Relaxed structures: Pm-3m ZrRh3(100) on Fm-3m BaO(100)

5 cells of ZrRh3(100) on 5 of BaO(100), with [01-2] along [01-3]; the film is strained by −0.5% and −0.5% in the plane and +0.7% along its normal. The learned potential PET-MAD placed the film on the substrate, for up to three pairs of terminations. DFT then relaxed up to 6 Å on each side of the interface, with the rest of the substrate held and the rest of the film rigid, and the same atoms of each slab alone.

The interface (35 Ba, 35 O, 45 Rh and 15 Zr atoms), relaxed in r2SCAN+rVV10:
130
Lattice="3.9007 7.8013 0 -7.8013 3.9007 0 0 0 43.2" pbc="T T F"
Ba -3.901 3.9 7.114
Ba 0 3.9 7.114
Ba -3.901 7.8 7.114
Ba -0.001 7.8 7.114
Ba 3.9 7.8 7.114
O -1.955 1.942 7.252
O -5.856 5.843 7.252
O -1.955 5.843 7.252
O 1.946 5.843 7.252
O -1.955 9.743 7.252
O -0.007 0.004 9.786
Ba -1.947 1.954 9.844
O -3.908 3.905 9.786
O -0.007 3.905 9.786
Ba -5.848 5.855 9.844
Ba -1.947 5.855 9.844
Ba 1.953 5.855 9.844
O -3.908 7.806 9.786
O -0.007 7.806 9.786
Ba -1.947 9.755 9.844
Ba 0 0 12.624
O -1.95 1.95 12.624
Ba -3.901 3.901 12.624
Ba 0 3.901 12.624
O -5.851 5.851 12.624
O -1.95 5.851 12.624
O 1.95 5.851 12.624
Ba -3.901 7.801 12.624
Ba 0 7.801 12.624
O -1.95 9.752 12.624
O 0 0 15.382
Ba -1.95 1.95 15.382
O -3.901 3.901 15.382
O 0 3.901 15.382
Ba -5.851 5.851 15.382
Ba -1.95 5.851 15.382
Ba 1.95 5.851 15.382
O -3.901 7.801 15.382
O 0 7.801 15.382
Ba -1.95 9.752 15.382
Ba 0 0 18.14
O -1.95 1.95 18.14
Ba -3.901 3.901 18.14
Ba 0 3.901 18.14
O -5.851 5.851 18.14
O -1.95 5.851 18.14
O 1.95 5.851 18.14
Ba -3.901 7.801 18.14
Ba 0 7.801 18.14
O -1.95 9.752 18.14
Ba -1.949 1.949 20.822
O -3.899 7.805 20.841
O -7.737 3.877 20.897
O -3.962 3.932 20.898
O 0.03 3.967 20.897
Ba -1.966 5.838 20.913
Ba -5.862 5.869 20.914
Ba 1.971 5.864 20.914
O -0.026 7.742 20.898
Ba -1.936 9.735 20.915
O -1.945 1.954 23.275
Ba -3.896 7.804 23.607
Ba 0.034 0.128 23.672
Ba -3.925 3.779 23.672
Ba -0.118 3.933 23.672
Ba 0.126 7.77 23.672
O -2.101 5.811 23.751
O 2.114 5.898 23.751
O -5.889 6.012 23.751
O -1.9 9.597 23.752
Rh -2.337 5.813 25.861
Rh 2.355 5.899 25.862
Rh -5.887 6.252 25.861
Rh -1.898 9.361 25.861
Rh -0.762 0.468 26.518
Rh -0.454 3.135 26.518
Rh -3.12 3.444 26.518
Rh -5.842 3.906 26.484
Rh 0.009 5.856 26.484
Rh 0.472 8.578 26.517
Rh -3.892 7.806 26.738
Zr 1.392 4.223 28.197
Zr -4.208 5.289 28.197
Zr -1.373 7.491 28.197
Zr -3.575 10.326 28.197
Rh -1.548 4.735 28.331
Rh -6.963 5.464 28.331
Rh 1.567 6.978 28.33
Rh -0.82 10.15 28.331
Zr -1.941 1.956 28.393
Rh -0.343 3.146 30.226
Rh -3.131 3.554 30.226
Rh -5.842 3.906 30.175
Rh 0.009 5.857 30.175
Rh 3.15 8.159 30.226
Rh 0.362 8.567 30.226
Rh -2.726 6.282 30.252
Rh -5.417 6.642 30.252
Rh -2.366 8.972 30.252
Rh -5.056 9.332 30.252
Zr -1.942 1.957 32.172
Rh -4.671 2.345 32.191
Zr 1.179 4.298 32.172
Rh -1.55 4.686 32.191
Zr -4.282 5.078 32.172
Rh -7.011 5.466 32.191
Rh 1.57 7.026 32.191
Zr -1.162 7.418 32.172
Rh -3.891 7.806 32.191
Zr -3.502 10.539 32.172
Rh -0.77 0.395 34.167
Rh -0.379 3.126 34.167
Rh -3.111 3.516 34.167
Rh -5.84 3.906 34.167
Rh 0.01 5.856 34.167
Rh -2.72 6.247 34.167
Rh -5.451 6.636 34.167
Rh 0.401 8.587 34.167
Rh -2.331 8.977 34.167
Rh -5.06 9.367 34.167
Zr -1.938 1.956 36.026
Zr 1.182 4.297 36.026
Zr -4.279 5.077 36.026
Zr -1.158 7.417 36.026
Zr -3.499 10.538 36.026
Rh -4.668 2.345 36.096
Rh -1.548 4.686 36.096
Rh -7.008 5.466 36.096
Rh 1.573 7.026 36.096
Rh -3.888 7.806 36.096

The strained slab of Pm-3m ZrRh3(100) alone (45 Rh and 15 Zr atoms), relaxed in r2SCAN+rVV10:
60
Lattice="3.9007 7.8013 0 -7.8013 3.9007 0 0 0 23.04" pbc="T T F"
Rh -0.768 0.399 6.641
Rh -0.378 3.129 6.641
Rh -3.109 3.519 6.641
Rh -5.839 3.909 6.641
Rh 0.012 5.86 6.641
Rh -2.719 6.25 6.641
Rh -5.449 6.64 6.641
Rh 0.402 8.59 6.641
Rh -2.329 8.98 6.641
Rh -5.059 9.37 6.641
Zr -1.939 1.959 8.495
Zr 1.182 4.3 8.495
Zr -4.279 5.08 8.495
Zr -1.159 7.42 8.495
Zr -3.499 10.541 8.495
Rh -4.669 2.349 8.556
Rh -1.549 4.69 8.556
Rh -7.01 5.47 8.556
Rh 1.572 7.03 8.556
Rh -3.889 7.81 8.556
Rh -0.769 0.399 10.484
Rh -0.378 3.129 10.484
Rh -3.109 3.519 10.484
Rh -5.839 3.909 10.484
Rh 0.011 5.86 10.484
Rh -2.719 6.25 10.484
Rh -5.45 6.64 10.484
Rh 0.402 8.59 10.484
Rh -2.329 8.98 10.484
Rh -5.059 9.37 10.484
Zr -1.94 1.96 12.438
Zr 1.181 4.301 12.438
Zr -4.28 5.081 12.438
Zr -1.16 7.421 12.438
Zr -3.5 10.542 12.438
Rh -4.669 2.349 12.458
Rh -1.548 4.689 12.458
Rh -7.009 5.469 12.458
Rh 1.572 7.029 12.458
Rh -3.889 7.809 12.458
Rh -0.768 0.399 14.433
Rh -0.377 3.13 14.434
Rh -3.109 3.519 14.433
Rh -5.838 3.91 14.434
Rh 0.012 5.859 14.433
Rh -2.717 6.25 14.434
Rh -5.449 6.64 14.433
Rh 0.403 8.591 14.434
Rh -2.329 8.98 14.433
Rh -5.058 9.371 14.434
Zr -1.936 1.96 16.292
Zr 1.184 4.3 16.292
Zr -4.277 5.08 16.292
Zr -1.156 7.42 16.292
Zr -3.497 10.541 16.292
Rh -4.666 2.349 16.362
Rh -1.546 4.689 16.362
Rh -7.006 5.469 16.362
Rh 1.575 7.03 16.362
Rh -3.886 7.81 16.362

The interface (35 Ba, 35 O, 45 Rh and 15 Zr atoms), relaxed in r2SCAN+rVV10:
130
Lattice="3.9007 7.8013 0 -7.8013 3.9007 0 0 0 43.2" pbc="T T F"
Ba -3.901 3.9 6.843
Ba 0 3.9 6.843
Ba -3.901 7.8 6.843
Ba -0.001 7.8 6.843
Ba 3.9 7.8 6.843
O -1.955 1.942 6.981
O -5.856 5.843 6.981
O -1.955 5.843 6.981
O 1.946 5.843 6.981
O -1.955 9.743 6.981
O -0.007 0.004 9.514
O -3.908 3.905 9.514
O -0.007 3.905 9.514
O -3.908 7.806 9.514
O -0.007 7.806 9.514
Ba -1.947 1.954 9.573
Ba -5.848 5.855 9.573
Ba -1.947 5.855 9.573
Ba 1.953 5.855 9.573
Ba -1.947 9.755 9.573
Ba 0 0 12.353
O -1.95 1.95 12.353
Ba -3.901 3.901 12.353
Ba 0 3.901 12.353
O -5.851 5.851 12.353
O -1.95 5.851 12.353
O 1.95 5.851 12.353
Ba -3.901 7.801 12.353
Ba 0 7.801 12.353
O -1.95 9.752 12.353
O 0 0 15.111
Ba -1.95 1.95 15.111
O -3.901 3.901 15.111
O 0 3.901 15.111
Ba -5.851 5.851 15.111
Ba -1.95 5.851 15.111
Ba 1.95 5.851 15.111
O -3.901 7.801 15.111
O 0 7.801 15.111
Ba -1.95 9.752 15.111
Ba 0 0 17.869
O -1.95 1.95 17.869
Ba -3.901 3.901 17.869
Ba 0 3.901 17.869
O -5.851 5.851 17.869
O -1.95 5.851 17.869
O 1.95 5.851 17.869
Ba -3.901 7.801 17.869
Ba 0 7.801 17.869
O -1.95 9.752 17.869
Ba -1.928 1.993 20.62
O -3.961 3.83 20.608
O 0.059 3.978 20.6
Ba -1.969 5.809 20.617
Ba -5.854 5.852 20.634
Ba 1.932 5.851 20.589
O 0 7.805 20.6
Ba -1.936 9.755 20.587
O -3.911 7.931 20.767
O -3.893 11.577 20.776
O -1.849 1.915 23.107
O -5.85 5.862 23.108
O -2.059 5.906 23.104
Ba -0.012 7.823 23.352
Ba -3.87 7.634 23.546
Ba -0.031 0.171 23.556
Ba -0.022 3.827 23.581
Ba -3.875 3.986 23.564
O 1.554 6.043 24.322
O -1.607 9.611 24.304
Zr 1.286 6.174 26.309
Zr -1.356 9.491 26.296
Rh -1.563 6.675 26.742
Rh 1.481 8.999 26.74
Rh 0.716 3.51 26.78
Rh -4.702 4.356 26.776
Rh -3.934 9.785 26.83
Zr -1.992 3.937 26.932
Zr 0.348 0.819 26.974
Zr -4.331 7.049 26.97
Rh -0.04 7.836 28.607
Rh -0.848 2.381 28.73
Rh -3.604 2.727 28.669
Rh 2.288 4.74 28.696
Rh -0.379 5.144 28.67
Rh -3.136 5.489 28.73
Rh -5.892 5.885 28.747
Rh 2.628 7.43 28.681
Rh -2.708 8.238 28.681
Rh -2.369 10.929 28.698
Zr 0.342 0.794 30.657
Rh -2.395 1.198 30.682
Rh 0.738 3.552 30.696
Zr -1.991 3.935 30.656
Rh -4.72 4.317 30.696
Zr 1.119 6.284 30.662
Rh -1.587 6.672 30.682
Zr -4.324 7.075 30.658
Zr -1.2 9.387 30.663
Rh -3.941 9.785 30.684
Rh -0.821 2.375 32.633
Rh -3.551 2.764 32.633
Rh -6.282 3.155 32.633
Rh 2.299 4.715 32.633
Rh -0.431 5.105 32.633
Rh -3.162 5.495 32.633
Rh -5.892 5.885 32.633
Rh 2.69 7.445 32.633
Rh -0.041 7.836 32.633
Rh -2.771 8.225 32.633
Zr 0.351 0.816 34.587
Rh -2.381 1.204 34.612
Rh 0.739 3.544 34.612
Zr -1.99 3.937 34.587
Rh -4.722 4.324 34.612
Zr 1.131 6.277 34.587
Rh -1.601 6.665 34.612
Zr -4.33 7.057 34.587
Zr -1.21 9.398 34.587
Rh -3.942 9.785 34.612
Rh -0.82 2.372 36.45
Rh -3.547 2.761 36.449
Rh -6.281 3.152 36.45
Rh 2.301 4.713 36.45
Rh -0.426 5.101 36.449
Rh -3.16 5.493 36.45
Rh -5.887 5.882 36.449
Rh 2.694 7.442 36.449
Rh -0.04 7.833 36.45
Rh -2.767 8.222 36.449

The strained slab of Pm-3m ZrRh3(100) alone (45 Rh and 15 Zr atoms), relaxed in r2SCAN+rVV10:
60
Lattice="3.9007 7.8013 0 -7.8013 3.9007 0 0 0 23.04" pbc="T T F"
Zr 0.345 0.822 6.72
Rh -2.386 1.211 6.677
Rh 0.735 3.551 6.677
Zr -1.995 3.942 6.72
Rh -4.726 4.332 6.677
Zr 1.125 6.282 6.72
Rh -1.605 6.672 6.677
Zr -4.336 7.062 6.72
Zr -1.215 9.403 6.72
Rh -3.946 9.793 6.677
Rh -0.825 2.382 8.6
Rh -3.556 2.772 8.6
Rh -6.286 3.162 8.6
Rh 2.295 4.722 8.6
Rh -0.435 5.112 8.6
Rh -3.166 5.502 8.6
Rh -5.896 5.892 8.6
Rh 2.685 7.452 8.6
Rh -0.045 7.843 8.6
Rh -2.776 8.232 8.6
Zr 0.344 0.822 10.567
Rh -2.386 1.212 10.599
Rh 0.735 3.552 10.599
Zr -1.996 3.942 10.567
Rh -4.726 4.332 10.599
Zr 1.125 6.283 10.567
Rh -1.606 6.673 10.599
Zr -4.336 7.063 10.567
Zr -1.216 9.403 10.567
Rh -3.946 9.793 10.599
Rh -0.826 2.382 12.543
Rh -3.556 2.772 12.543
Rh -6.287 3.162 12.543
Rh 2.294 4.723 12.543
Rh -0.436 5.112 12.543
Rh -3.167 5.503 12.543
Rh -5.897 5.892 12.543
Rh 2.685 7.453 12.543
Rh -0.046 7.843 12.543
Rh -2.776 8.233 12.543
Zr 0.346 0.824 14.498
Rh -2.386 1.211 14.523
Rh 0.734 3.552 14.523
Zr -1.995 3.944 14.498
Rh -4.727 4.332 14.523
Zr 1.126 6.285 14.498
Rh -1.606 6.672 14.523
Zr -4.335 7.065 14.498
Zr -1.215 9.405 14.498
Rh -3.947 9.793 14.523
Rh -0.825 2.38 16.361
Rh -3.552 2.769 16.36
Rh -6.286 3.16 16.361
Rh 2.295 4.72 16.361
Rh -0.431 5.109 16.36
Rh -3.166 5.5 16.361
Rh -5.892 5.889 16.36
Rh 2.689 7.449 16.36
Rh -0.045 7.841 16.361
Rh -2.772 8.23 16.36
